Relaxed structures from a DFT study of the reaction O-H* + SiH2I2 → O-SiH2I* + HI (first ligand exchange) on amorphous SiO2 with 4.1 OH per nm²

They can include metastable forms and reference structures, such as a clean host or a free molecule. Learned potentials proposed many of the starting structures, and made any amorphous part.

A slab (H14I2O60Si30), relaxed in r2SCAN+rVV10 with the first 34 atoms held:
106
Lattice="12.0481 0 0 -0.1842 12.0409 0 0 0 27.5" pbc="T T F"
H 6.495 8.504 6
H 1.397 2.37 6.221
H 5.891 4.253 6.189
H 11.44 11.547 6.235
O 0.269 11.591 6.618
O 0.771 2.226 6.933
O 8.161 3.645 7.092
H 10.633 4.226 7.212
Si 6.606 3.958 7.436
Si 6.571 8.685 7.449
Si 0.771 0.764 7.654
O 7.192 10.182 7.743
H 2.94 4.14 7.884
Si 9.444 3.98 8.027
O 5.941 2.668 8.148
O 7.549 7.546 8.092
O 5.076 8.57 8.086
O 2.237 0.405 8.21
O 6.488 5.182 8.481
O 9.145 0.083 8.704
O 11.695 0.874 8.784
O 9.067 5.368 8.81
O 3.884 10.753 8.875
O 9.703 2.679 8.951
Si 7.654 6.183 8.968
Si 7.948 10.878 9
Si 3.326 0.06 9.347
Si 10.2 1.178 9.301
Si 4.285 9.267 9.312
O 8.806 9.659 9.647
O 2.968 8.441 9.835
O 6.863 11.426 10.101
O 5.329 9.28 10.562
O 2.308 11.819 10.685
Si 3.022 4.299 9.33
O 3.029 5.895 9.456
O 4.471 1.164 9.661
Si 5.369 2.513 9.671
O 4.389 3.746 9.989
O 1.813 3.607 10.162
O 7.316 6.417 10.535
Si 2.853 7.019 10.572
O 6.53 2.616 10.814
O 10.353 1.095 10.902
Si 9.197 9.467 11.213
O 1.41 6.77 11.273
O 11.73 3.281 11.541
O 10.687 9.982 11.489
O 4.131 7.034 11.583
Si 1.296 3.317 11.671
O 8.998 7.954 11.712
Si 7.112 11.491 11.704
O 9.046 3.183 11.766
Si 10.455 2.365 11.912
Si 4.961 8.406 11.913
O 7.973 0.86 12.043
Si 7.617 2.434 12.009
Si 7.652 7.079 11.964
Si 2.004 0.282 12.138
O 8.178 10.356 12.1
O 1.945 1.918 12.216
O 0.328 11.785 12.365
O 6.406 7.996 12.491
O 1.683 4.57 12.663
Si 1.178 6.126 12.749
O 5.868 11.331 12.725
Si 11.423 10.571 12.801
O 3.978 9.268 12.855
O 7.932 6.045 13.169
O 2.762 11.632 13.269
O 10.73 1.835 13.403
O 11.714 6.153 13.353
O 0.235 9.324 13.36
O 7.155 2.764 13.525
O 1.963 7.191 13.705
O 10.341 11.214 13.844
Si 3.374 10.288 13.959
Si 1.176 8.467 14.369
Si 5.963 11.288 14.375
Si 10.335 0.68 14.467
H 8.025 10.418 14.504
H 3.101 2.244 14.67
Si 8.239 6.469 14.722
O 9.7 7.202 14.734
O 8.792 0.97 14.845
Si 11.193 6.625 14.84
O 6.258 0.742 14.945
Si 7.422 1.863 14.879
O 2.292 9.506 14.885
O 7.139 10.269 14.855
O 4.575 10.707 14.938
H 7.047 8.359 15.133
I 4.509 5.105 15.301
O 7.106 7.415 15.349
O 0.155 7.77 15.424
O 8.356 5.126 15.634
O 11.331 0.705 15.735
O 11.098 5.351 15.849
Si 3.555 2.955 15.879
H 9.26 4.967 15.954
H 7.538 3.717 16.068
H 11.897 4.894 16.148
H 11.576 1.531 16.159
O 7.312 2.772 16.185
H 4.487 2.18 16.713
I 1.54 3.262 17.305

A slab (H14I2O60Si30), relaxed in r2SCAN+rVV10 with the first 34 atoms held:
106
Lattice="12.0481 0 0 -0.1842 12.0409 0 0 0 27.5" pbc="T T F"
H 6.495 8.504 6
H 1.397 2.37 6.221
H 5.891 4.253 6.189
H 11.44 11.547 6.235
O 0.269 11.591 6.618
O 0.771 2.226 6.933
O 8.161 3.645 7.092
H 10.633 4.226 7.212
Si 6.606 3.958 7.436
Si 6.571 8.685 7.449
Si 0.771 0.764 7.654
O 7.192 10.182 7.743
H 2.94 4.14 7.884
Si 9.444 3.98 8.027
O 5.941 2.668 8.148
O 7.549 7.546 8.092
O 5.076 8.57 8.086
O 2.237 0.405 8.21
O 6.488 5.182 8.481
O 9.145 0.083 8.704
O 11.695 0.874 8.784
O 9.067 5.368 8.81
O 3.884 10.753 8.875
O 9.703 2.679 8.951
Si 7.654 6.183 8.968
Si 7.948 10.878 9
Si 3.326 0.06 9.347
Si 10.2 1.178 9.301
Si 4.285 9.267 9.312
O 8.806 9.659 9.647
O 2.968 8.441 9.835
O 6.863 11.426 10.101
O 5.329 9.28 10.562
O 2.308 11.819 10.685
Si 3.011 4.291 9.33
O 2.992 5.886 9.475
O 4.47 1.166 9.661
Si 5.366 2.516 9.671
O 4.384 3.749 9.987
O 1.804 3.57 10.142
O 7.316 6.418 10.535
Si 2.842 7.024 10.579
O 6.526 2.626 10.815
O 10.348 1.087 10.901
Si 9.197 9.469 11.214
O 1.398 6.808 11.291
O 10.689 9.98 11.494
O 11.727 3.262 11.552
O 4.128 7.032 11.582
Si 1.294 3.306 11.658
O 8.996 7.956 11.713
Si 7.109 11.491 11.706
O 9.046 3.177 11.777
Si 10.449 2.35 11.919
Si 4.958 8.404 11.911
O 7.965 0.863 12.038
Si 7.61 2.436 12.013
Si 7.649 7.081 11.964
Si 2.011 0.28 12.14
O 8.184 10.363 12.103
O 1.952 1.915 12.224
O 0.337 11.778 12.367
O 6.404 7.999 12.489
O 1.683 4.578 12.617
O 5.868 11.329 12.731
Si 1.175 6.126 12.752
Si 11.438 10.558 12.803
O 3.969 9.265 12.85
O 7.925 6.046 13.168
O 2.765 11.631 13.272
O 10.721 1.807 13.408
O 11.717 6.138 13.371
O 0.248 9.304 13.35
O 7.146 2.761 13.53
O 1.97 7.168 13.727
O 10.378 11.201 13.869
Si 3.374 10.282 13.959
Si 1.183 8.454 14.373
Si 5.957 11.288 14.384
Si 10.312 0.662 14.476
H 8.02 10.421 14.531
H 1.043 2.841 14.729
Si 8.235 6.475 14.719
O 9.701 7.2 14.723
O 8.762 0.928 14.822
Si 7.407 1.853 14.881
Si 11.193 6.624 14.853
O 2.29 9.502 14.887
O 7.129 10.265 14.866
O 4.573 10.694 14.94
O 6.24 0.739 14.959
H 7.026 8.355 15.129
I 3.985 4.062 15.307
O 7.106 7.415 15.354
O 0.155 7.771 15.433
O 8.35 5.131 15.631
Si 2.097 2.604 15.73
O 11.266 0.739 15.78
H 2.533 1.197 15.801
O 11.084 5.359 15.872
H 9.25 4.984 15.968
H 7.579 3.708 16.063
O 7.379 2.758 16.192
H 11.827 5.027 16.393
H 11.105 1.409 16.451
I 1.05 3.17 17.898

A slab (H14I2O60Si30), relaxed in r2SCAN+rVV10 with the first 34 atoms held:
106
Lattice="12.0481 0 0 -0.1842 12.0409 0 0 0 27.5" pbc="T T F"
H 6.495 8.504 6
H 1.397 2.37 6.221
H 5.891 4.253 6.189
H 11.44 11.547 6.235
O 0.269 11.591 6.618
O 0.771 2.226 6.933
O 8.161 3.645 7.092
H 10.633 4.226 7.212
Si 6.606 3.958 7.436
Si 6.571 8.685 7.449
Si 0.771 0.764 7.654
O 7.192 10.182 7.743
H 2.94 4.14 7.884
Si 9.444 3.98 8.027
O 5.941 2.668 8.148
O 7.549 7.546 8.092
O 5.076 8.57 8.086
O 2.237 0.405 8.21
O 6.488 5.182 8.481
O 9.145 0.083 8.704
O 11.695 0.874 8.784
O 9.067 5.368 8.81
O 3.884 10.753 8.875
O 9.703 2.679 8.951
Si 7.654 6.183 8.968
Si 7.948 10.878 9
Si 3.326 0.06 9.347
Si 10.2 1.178 9.301
Si 4.285 9.267 9.312
O 8.806 9.659 9.647
O 2.968 8.441 9.835
O 6.863 11.426 10.101
O 5.329 9.28 10.562
O 2.308 11.819 10.685
Si 3.017 4.3 9.328
O 3.022 5.896 9.454
O 4.47 1.164 9.662
Si 5.366 2.515 9.668
O 4.381 3.744 9.99
O 1.802 3.609 10.155
O 7.321 6.423 10.535
Si 2.853 7.019 10.571
O 6.535 2.627 10.798
O 10.354 1.098 10.903
Si 9.196 9.478 11.217
O 1.411 6.768 11.278
O 10.678 10.012 11.51
O 11.732 3.277 11.563
O 4.135 7.03 11.579
Si 1.298 3.317 11.667
O 9.001 7.964 11.714
Si 7.107 11.494 11.705
O 9.045 3.179 11.788
Si 10.453 2.359 11.927
Si 4.96 8.404 11.911
O 7.961 0.867 12.034
Si 7.606 2.44 12.006
Si 7.655 7.086 11.966
Si 2.015 0.283 12.139
O 8.18 10.367 12.104
O 1.96 1.919 12.206
O 0.342 11.79 12.389
O 6.406 8.001 12.492
O 1.708 4.567 12.658
O 5.865 11.321 12.726
Si 1.19 6.121 12.755
O 3.957 9.266 12.835
Si 11.42 10.587 12.824
O 7.94 6.049 13.165
O 2.778 11.643 13.273
O 10.732 1.819 13.414
O 11.733 6.133 13.372
O 0.222 9.324 13.369
O 7.096 2.773 13.503
O 1.975 7.194 13.703
O 10.377 11.24 13.905
Si 3.378 10.284 13.953
Si 1.177 8.465 14.364
Si 5.961 11.282 14.378
Si 10.282 0.713 14.507
H 3.661 2.587 14.579
H 8.042 10.457 14.554
Si 8.257 6.451 14.722
O 9.719 7.181 14.734
O 8.724 0.99 14.802
H 1.194 2.623 14.782
O 6.204 0.741 14.937
Si 7.349 1.879 14.866
Si 11.212 6.611 14.859
O 2.284 9.515 14.879
O 7.148 10.283 14.87
O 4.589 10.659 14.933
H 7.054 8.327 15.145
O 7.132 7.388 15.372
O 0.169 7.768 15.431
Si 2.495 2.66 15.476
O 8.381 5.091 15.609
O 11.067 0.919 15.896
O 11.127 5.35 15.884
H 9.275 4.934 15.955
H 11.945 0.558 16.054
H 7.515 3.718 16.066
O 7.217 2.793 16.165
H 11.943 5.003 16.268
I 2.59 4.787 16.687
I 2.534 0.748 16.994

A slab (H14I2O60Si30), relaxed in r2SCAN+rVV10 with the first 34 atoms held:
106
Lattice="12.0481 0 0 -0.1842 12.0409 0 0 0 27.5" pbc="T T F"
H 6.495 8.504 6
H 1.397 2.37 6.221
H 5.891 4.253 6.189
H 11.44 11.547 6.236
O 0.269 11.59 6.618
O 0.771 2.226 6.933
O 8.161 3.645 7.092
H 10.634 4.226 7.212
Si 6.606 3.958 7.436
Si 6.571 8.685 7.449
Si 0.771 0.764 7.654
O 7.192 10.182 7.744
H 2.94 4.14 7.884
Si 9.444 3.98 8.027
O 5.941 2.668 8.148
O 7.549 7.546 8.092
O 5.076 8.57 8.086
O 2.237 0.405 8.21
O 6.488 5.182 8.481
O 9.145 0.083 8.704
O 11.695 0.874 8.784
O 9.067 5.368 8.81
O 3.884 10.753 8.875
O 9.703 2.679 8.951
Si 7.654 6.183 8.968
Si 7.948 10.878 9
Si 3.326 0.06 9.346
Si 10.2 1.178 9.301
Si 4.285 9.267 9.312
O 8.806 9.659 9.647
O 2.968 8.441 9.835
O 6.863 11.426 10.101
O 5.329 9.28 10.562
O 2.308 11.819 10.685
Si 3.022 4.298 9.33
O 3.026 5.895 9.457
O 4.471 1.164 9.661
Si 5.369 2.513 9.671
O 4.389 3.747 9.989
O 1.814 3.604 10.162
O 7.317 6.416 10.535
Si 2.853 7.019 10.573
O 6.529 2.617 10.815
O 10.354 1.094 10.902
Si 9.198 9.467 11.213
O 1.41 6.774 11.275
O 11.73 3.279 11.543
O 10.689 9.981 11.486
O 4.131 7.034 11.584
Si 1.296 3.316 11.671
O 8.999 7.954 11.711
Si 7.114 11.491 11.704
O 9.047 3.183 11.762
Si 10.455 2.365 11.911
Si 4.962 8.405 11.913
O 7.974 0.86 12.04
Si 7.619 2.434 12.008
Si 7.653 7.079 11.964
Si 2.004 0.283 12.138
O 8.18 10.356 12.099
O 1.946 1.918 12.219
O 0.328 11.785 12.365
O 6.407 7.995 12.491
O 1.682 4.57 12.661
Si 1.178 6.126 12.75
O 5.87 11.332 12.727
Si 11.425 10.569 12.798
O 3.979 9.267 12.857
O 7.935 6.045 13.169
O 2.762 11.631 13.267
O 10.725 1.834 13.404
O 11.714 6.155 13.352
O 0.24 9.323 13.356
O 7.163 2.763 13.526
O 1.965 7.188 13.708
O 10.344 11.209 13.844
Si 3.374 10.288 13.958
Si 1.177 8.466 14.368
Si 5.962 11.292 14.378
Si 10.336 0.676 14.466
H 8.032 10.445 14.558
H 3.182 2.127 14.731
Si 8.239 6.469 14.723
O 9.699 7.203 14.735
O 8.79 0.955 14.841
Si 11.193 6.627 14.84
O 6.254 0.747 14.947
Si 7.427 1.86 14.878
O 2.292 9.506 14.885
O 7.134 10.272 14.866
O 4.574 10.709 14.938
H 7.045 8.357 15.13
I 4.503 5.055 15.236
O 7.105 7.414 15.348
O 0.154 7.773 15.423
O 8.357 5.126 15.635
O 11.329 0.705 15.734
O 11.099 5.353 15.848
Si 3.592 2.915 15.908
H 9.262 4.967 15.953
H 11.597 1.534 16.14
H 7.548 3.715 16.067
H 11.899 4.888 16.133
O 7.328 2.769 16.186
H 4.523 2.21 16.802
I 1.542 3.247 17.278

A slab (H12O60Si29), relaxed in r2SCAN+rVV10 with the first 34 atoms held:
101
Lattice="12.0481 0 0 -0.1842 12.0409 0 0 0 27.5" pbc="T T F"
H 6.495 8.504 6
H 1.397 2.37 6.221
H 5.891 4.253 6.189
H 11.44 11.547 6.236
O 0.269 11.59 6.618
O 0.771 2.226 6.933
O 8.161 3.645 7.092
H 10.634 4.226 7.212
Si 6.606 3.958 7.436
Si 6.571 8.685 7.449
Si 0.771 0.764 7.654
O 7.192 10.182 7.744
H 2.94 4.14 7.884
Si 9.444 3.98 8.027
O 5.941 2.668 8.148
O 7.549 7.546 8.092
O 5.076 8.57 8.086
O 2.237 0.405 8.21
O 6.488 5.182 8.481
O 9.145 0.083 8.704
O 11.695 0.874 8.784
O 9.067 5.368 8.81
O 3.884 10.753 8.875
O 9.703 2.679 8.951
Si 7.654 6.183 8.968
Si 7.948 10.878 9
Si 3.326 0.06 9.346
Si 10.2 1.178 9.301
Si 4.285 9.267 9.312
O 8.806 9.659 9.647
O 2.968 8.441 9.835
O 6.863 11.426 10.101
O 5.329 9.28 10.562
O 2.308 11.819 10.685
Si 3.018 4.295 9.329
O 3.017 5.892 9.454
O 4.471 1.165 9.66
Si 5.367 2.515 9.67
O 4.386 3.747 9.988
O 1.809 3.597 10.158
O 7.322 6.419 10.536
Si 2.854 7.018 10.568
O 6.53 2.623 10.811
O 10.352 1.095 10.902
Si 9.196 9.472 11.215
O 1.41 6.78 11.272
O 11.73 3.278 11.548
O 10.682 9.995 11.5
O 4.136 7.027 11.575
Si 1.298 3.309 11.669
O 9.001 7.959 11.715
Si 7.107 11.491 11.705
O 9.043 3.18 11.777
Si 10.453 2.363 11.913
Si 4.961 8.4 11.91
O 7.967 0.861 12.034
Si 7.61 2.434 12.011
Si 7.655 7.082 11.966
Si 2.011 0.279 12.142
O 8.179 10.361 12.104
O 1.947 1.913 12.218
O 0.335 11.779 12.372
O 6.407 7.997 12.49
O 1.689 4.569 12.651
Si 1.179 6.12 12.739
O 5.864 11.324 12.725
O 3.964 9.254 12.847
Si 11.427 10.571 12.812
O 7.94 6.05 13.171
O 11.714 6.141 13.342
O 2.765 11.62 13.268
O 10.729 1.828 13.404
O 0.227 9.309 13.363
O 7.134 2.756 13.524
O 1.965 7.17 13.712
O 10.369 11.219 13.882
Si 3.37 10.274 13.956
Si 1.173 8.45 14.366
Si 5.952 11.277 14.378
Si 10.306 0.698 14.47
H 8.01 10.403 14.472
Si 8.235 6.459 14.731
O 8.748 0.929 14.807
Si 11.195 6.602 14.832
O 9.704 7.181 14.758
Si 7.387 1.848 14.876
O 2.282 9.496 14.883
O 7.135 10.26 14.853
O 4.574 10.672 14.937
O 6.228 0.726 14.952
H 7.026 8.339 15.131
O 7.11 7.402 15.367
O 0.152 7.75 15.421
O 8.342 5.109 15.632
O 11.26 0.952 15.753
O 11.11 5.31 15.826
H 11.841 4.693 15.903
H 9.249 4.922 15.925
H 7.538 3.697 16.071
O 7.323 2.75 16.187
H 11.115 0.443 16.552

A slab (H13IO60Si30), relaxed in r2SCAN+rVV10 with the first 34 atoms held:
104
Lattice="12.0481 0 0 -0.1842 12.0409 0 0 0 27.5" pbc="T T F"
H 6.495 8.504 6
H 1.397 2.37 6.221
H 5.891 4.253 6.189
H 11.44 11.547 6.235
O 0.269 11.591 6.618
O 0.771 2.226 6.933
O 8.161 3.645 7.092
H 10.633 4.226 7.212
Si 6.606 3.958 7.436
Si 6.571 8.685 7.449
Si 0.771 0.764 7.654
O 7.192 10.182 7.743
H 2.94 4.14 7.884
Si 9.444 3.98 8.027
O 5.941 2.668 8.148
O 7.549 7.546 8.092
O 5.076 8.57 8.086
O 2.237 0.405 8.21
O 6.488 5.182 8.481
O 9.145 0.083 8.704
O 11.695 0.874 8.784
O 9.067 5.368 8.81
O 3.884 10.753 8.875
O 9.703 2.679 8.951
Si 7.654 6.183 8.968
Si 7.948 10.878 9
Si 3.326 0.06 9.347
Si 10.2 1.178 9.301
Si 4.285 9.267 9.312
O 8.806 9.659 9.647
O 2.968 8.441 9.835
O 6.863 11.426 10.101
O 5.329 9.28 10.562
O 2.308 11.819 10.685
Si 3.011 4.293 9.328
O 3.006 5.889 9.459
O 4.471 1.164 9.661
Si 5.364 2.516 9.669
O 4.38 3.746 9.988
O 1.799 3.588 10.145
O 7.322 6.42 10.536
Si 2.85 7.02 10.57
O 6.529 2.626 10.806
O 10.353 1.097 10.903
Si 9.196 9.475 11.216
O 1.403 6.794 11.274
O 10.682 10 11.504
O 11.73 3.278 11.562
O 4.134 7.026 11.574
Si 1.3 3.31 11.664
O 9.001 7.962 11.715
Si 7.105 11.492 11.705
O 9.041 3.181 11.78
Si 10.45 2.365 11.916
Si 4.961 8.399 11.909
O 7.962 0.864 12.034
Si 7.605 2.437 12.009
Si 7.657 7.082 11.967
Si 2.014 0.281 12.141
O 8.181 10.366 12.104
O 1.953 1.914 12.205
O 0.337 11.785 12.386
O 6.407 7.996 12.49
O 1.707 4.577 12.627
Si 1.181 6.121 12.738
O 5.863 11.321 12.727
O 3.964 9.255 12.844
Si 11.429 10.571 12.815
O 7.944 6.048 13.168
O 11.721 6.131 13.347
O 2.763 11.621 13.271
O 10.719 1.823 13.409
O 0.228 9.312 13.369
O 7.118 2.763 13.516
O 1.969 7.169 13.711
O 10.374 11.223 13.891
Si 3.37 10.271 13.954
Si 1.173 8.444 14.369
Si 5.947 11.28 14.38
Si 10.274 0.694 14.469
H 8.013 10.423 14.522
Si 8.247 6.449 14.729
O 8.727 0.944 14.805
Si 11.202 6.588 14.841
O 9.712 7.176 14.753
O 6.209 0.735 14.945
Si 7.362 1.861 14.873
O 2.284 9.49 14.882
O 7.127 10.268 14.866
O 4.569 10.672 14.938
H 7.029 8.321 15.141
O 7.118 7.384 15.372
O 0.156 7.744 15.424
O 8.364 5.093 15.619
O 11.133 0.879 15.823
O 11.116 5.302 15.835
I 1.823 2.857 15.853
H 11.853 4.679 15.908
H 9.273 4.92 15.92
H 7.539 3.704 16.071
H 1.148 11.744 16.089
O 7.287 2.765 16.181
Si 0.541 0.868 16.531
H 0.364 0.925 17.99

A slab (H13IO60Si30), relaxed in r2SCAN+rVV10 with the first 34 atoms held:
104
Lattice="12.0481 0 0 -0.1842 12.0409 0 0 0 27.5" pbc="T T F"
H 6.495 8.504 6
H 1.397 2.37 6.221
H 5.891 4.253 6.189
H 11.44 11.547 6.235
O 0.269 11.591 6.618
O 0.771 2.226 6.933
O 8.161 3.645 7.092
H 10.633 4.226 7.212
Si 6.606 3.958 7.436
Si 6.571 8.685 7.449
Si 0.771 0.764 7.654
O 7.192 10.182 7.743
H 2.94 4.14 7.884
Si 9.444 3.98 8.027
O 5.941 2.668 8.148
O 7.549 7.546 8.092
O 5.076 8.57 8.086
O 2.237 0.405 8.21
O 6.488 5.182 8.481
O 9.145 0.083 8.704
O 11.695 0.874 8.784
O 9.067 5.368 8.81
O 3.884 10.753 8.875
O 9.703 2.679 8.951
Si 7.654 6.183 8.968
Si 7.948 10.878 9
Si 3.326 0.06 9.347
Si 10.2 1.178 9.301
Si 4.285 9.267 9.312
O 8.806 9.659 9.647
O 2.968 8.441 9.835
O 6.863 11.426 10.101
O 5.329 9.28 10.562
O 2.308 11.819 10.685
Si 3.01 4.296 9.33
O 3.004 5.891 9.466
O 4.472 1.165 9.662
Si 5.365 2.518 9.669
O 4.381 3.749 9.987
O 1.803 3.587 10.15
O 7.336 6.409 10.544
Si 2.845 7.022 10.576
O 6.531 2.643 10.807
O 10.361 1.094 10.901
Si 9.195 9.474 11.215
O 1.403 6.795 11.285
O 10.691 9.982 11.474
O 11.741 3.27 11.571
O 4.128 7.034 11.582
Si 1.309 3.309 11.671
O 9.001 7.964 11.728
Si 7.112 11.501 11.705
O 9.062 3.188 11.768
Si 10.462 2.357 11.918
Si 4.958 8.404 11.911
O 7.979 0.875 11.999
Si 7.625 2.446 11.991
Si 7.657 7.083 11.973
Si 2.012 0.283 12.139
O 8.183 10.371 12.102
O 1.964 1.915 12.213
O 0.332 11.788 12.353
O 6.407 8.002 12.478
O 1.708 4.575 12.635
Si 1.173 6.116 12.747
O 5.87 11.373 12.737
Si 11.458 10.546 12.775
O 3.981 9.267 12.859
O 7.924 6.077 13.209
O 11.708 6.134 13.343
O 0.283 9.299 13.306
O 2.751 11.618 13.27
O 10.719 1.802 13.411
O 7.171 2.761 13.514
O 1.969 7.149 13.731
O 10.403 11.169 13.86
Si 3.363 10.277 13.963
Si 10.301 0.63 14.434
Si 1.171 8.437 14.362
Si 5.928 11.346 14.39
O 8.728 0.813 14.724
H 8.023 10.642 14.671
Si 7.446 1.838 14.848
Si 8.155 6.561 14.758
Si 11.225 6.526 14.876
O 9.702 7.022 14.861
O 2.284 9.484 14.886
O 7.128 10.361 14.891
O 4.559 10.718 14.939
O 6.212 0.799 14.971
H 7.157 8.637 15.066
O 7.157 7.689 15.294
O 0.119 7.771 15.398
O 11.151 0.764 15.796
O 7.846 5.309 15.767
I 1.845 2.703 15.947
H 0.083 4.743 15.907
O 11.311 5.249 15.857
H 7.77 3.695 15.99
O 7.601 2.741 16.148
H 7.309 5.602 16.51
Si 11.866 1.692 16.915
H 10.992 2.801 17.336
H 0.25 0.836 18.032

A slab (H13IO60Si30), relaxed in r2SCAN+rVV10 with the first 34 atoms held:
104
Lattice="12.0481 0 0 -0.1842 12.0409 0 0 0 27.5" pbc="T T F"
H 6.495 8.504 6
H 1.397 2.37 6.221
H 5.891 4.253 6.189
H 11.44 11.547 6.236
O 0.269 11.59 6.618
O 0.771 2.226 6.933
O 8.161 3.645 7.092
H 10.634 4.226 7.212
Si 6.606 3.958 7.436
Si 6.571 8.685 7.449
Si 0.771 0.764 7.654
O 7.192 10.182 7.744
H 2.94 4.14 7.884
Si 9.444 3.98 8.027
O 5.941 2.668 8.148
O 7.549 7.546 8.092
O 5.076 8.57 8.086
O 2.237 0.405 8.21
O 6.488 5.182 8.481
O 9.145 0.083 8.704
O 11.695 0.874 8.784
O 9.067 5.368 8.81
O 3.884 10.753 8.875
O 9.703 2.679 8.951
Si 7.654 6.183 8.968
Si 7.948 10.878 9
Si 3.326 0.06 9.346
Si 10.2 1.178 9.301
Si 4.285 9.267 9.312
O 8.806 9.659 9.647
O 2.968 8.441 9.835
O 6.863 11.426 10.101
O 5.329 9.28 10.562
O 2.308 11.819 10.685
Si 3.011 4.293 9.329
O 3.006 5.889 9.461
O 4.471 1.164 9.661
Si 5.364 2.516 9.669
O 4.38 3.745 9.988
O 1.799 3.588 10.146
O 7.323 6.42 10.536
Si 2.85 7.02 10.571
O 6.529 2.627 10.807
O 10.354 1.097 10.903
Si 9.196 9.474 11.215
O 1.404 6.796 11.276
O 10.683 9.999 11.501
O 11.731 3.277 11.563
O 4.134 7.027 11.574
Si 1.3 3.31 11.664
O 9.001 7.962 11.715
Si 7.106 11.491 11.705
O 9.042 3.181 11.78
Si 10.451 2.364 11.917
Si 4.961 8.399 11.909
O 7.963 0.864 12.033
Si 7.606 2.437 12.009
Si 7.657 7.082 11.966
Si 2.014 0.281 12.141
O 8.182 10.366 12.104
O 1.953 1.914 12.205
O 0.337 11.784 12.385
O 6.407 7.997 12.49
O 1.707 4.577 12.627
Si 1.182 6.121 12.739
O 5.864 11.321 12.728
O 3.964 9.256 12.844
Si 11.431 10.569 12.812
O 7.943 6.049 13.168
O 11.721 6.131 13.349
O 2.763 11.622 13.272
O 10.719 1.82 13.409
O 0.231 9.309 13.364
O 7.123 2.761 13.518
O 1.97 7.168 13.714
O 10.377 11.218 13.889
Si 3.37 10.272 13.955
Si 1.175 8.445 14.368
Si 5.948 11.28 14.381
Si 10.277 0.688 14.467
H 8.017 10.428 14.535
Si 8.245 6.454 14.728
O 8.729 0.935 14.803
Si 11.201 6.591 14.842
O 9.711 7.178 14.752
O 6.212 0.734 14.947
Si 7.369 1.857 14.874
O 2.283 9.493 14.882
O 7.126 10.265 14.868
O 4.57 10.672 14.938
H 7.033 8.33 15.139
O 7.118 7.392 15.368
O 0.155 7.748 15.423
O 8.36 5.1 15.623
O 11.137 0.873 15.82
I 1.815 2.869 15.847
O 11.114 5.307 15.839
H 11.854 4.688 15.915
H 9.268 4.926 15.925
H 7.543 3.702 16.069
O 7.302 2.761 16.182
H 1.149 11.764 16.203
Si 0.523 0.902 16.57
H 0.302 1.022 18.02

A slab (H13IO60Si30), relaxed in r2SCAN+rVV10 with the first 34 atoms held:
104
Lattice="12.0481 0 0 -0.1842 12.0409 0 0 0 27.5" pbc="T T F"
H 6.495 8.504 6
H 1.397 2.37 6.221
H 5.891 4.253 6.189
H 11.44 11.547 6.235
O 0.269 11.591 6.618
O 0.771 2.226 6.933
O 8.161 3.645 7.092
H 10.633 4.226 7.212
Si 6.606 3.958 7.436
Si 6.571 8.685 7.449
Si 0.771 0.764 7.654
O 7.192 10.182 7.743
H 2.94 4.14 7.884
Si 9.444 3.98 8.027
O 5.941 2.668 8.148
O 7.549 7.546 8.092
O 5.076 8.57 8.086
O 2.237 0.405 8.21
O 6.488 5.182 8.481
O 9.145 0.083 8.704
O 11.695 0.874 8.784
O 9.067 5.368 8.81
O 3.884 10.753 8.875
O 9.703 2.679 8.951
Si 7.654 6.183 8.968
Si 7.948 10.878 9
Si 3.326 0.06 9.347
Si 10.2 1.178 9.301
Si 4.285 9.267 9.312
O 8.806 9.659 9.647
O 2.968 8.441 9.835
O 6.863 11.426 10.101
O 5.329 9.28 10.562
O 2.308 11.819 10.685
Si 3.021 4.299 9.329
O 3.026 5.895 9.451
O 4.471 1.163 9.658
Si 5.362 2.513 9.665
O 4.389 3.748 9.989
O 1.814 3.598 10.155
O 7.314 6.426 10.53
Si 2.852 7.018 10.569
O 6.529 2.604 10.803
O 10.339 1.095 10.904
Si 9.199 9.47 11.216
O 1.406 6.775 11.262
O 11.733 3.278 11.531
O 10.674 10.011 11.516
O 4.135 7.026 11.576
O 9.037 3.182 11.747
Si 1.302 3.317 11.669
O 9 7.958 11.712
Si 7.103 11.483 11.702
Si 10.453 2.376 11.901
Si 4.962 8.397 11.912
Si 7.613 2.434 11.993
Si 7.657 7.076 11.963
Si 2.005 0.283 12.142
O 7.947 0.854 12.084
O 8.174 10.355 12.104
O 1.95 1.919 12.215
O 0.322 11.802 12.381
O 6.408 7.989 12.498
O 1.692 4.578 12.644
Si 1.166 6.13 12.74
O 5.85 11.287 12.703
Si 11.405 10.602 12.832
O 3.971 9.253 12.854
O 7.95 6.014 13.134
O 11.708 6.157 13.334
O 2.759 11.616 13.264
O 10.702 1.864 13.401
O 0.198 9.35 13.404
O 7.144 2.784 13.509
O 1.953 7.2 13.691
O 10.32 11.272 13.872
Si 3.357 10.268 13.957
Si 5.954 11.222 14.348
Si 1.15 8.458 14.378
H 7.98 10.264 14.369
Si 10.33 0.739 14.494
Si 8.287 6.339 14.706
O 9.709 7.129 14.748
Si 7.375 1.851 14.828
O 7.135 10.218 14.833
O 6.273 0.687 14.897
Si 11.216 6.558 14.862
O 2.275 9.496 14.886
O 4.567 10.678 14.936
O 8.812 1.117 14.951
H 6.986 8.12 15.208
I 3.956 3.877 15.331
O 7.122 7.187 15.42
O 0.149 7.742 15.427
O 8.576 4.966 15.513
H 7.898 4.309 15.733
O 11.339 0.784 15.751
O 11.309 5.278 15.84
H 10.438 4.876 15.987
O 7.079 2.82 16.108
H 11.48 1.616 16.207
Si 5.663 3.142 16.909
H 5.196 1.921 17.589
H 5.971 4.242 17.84
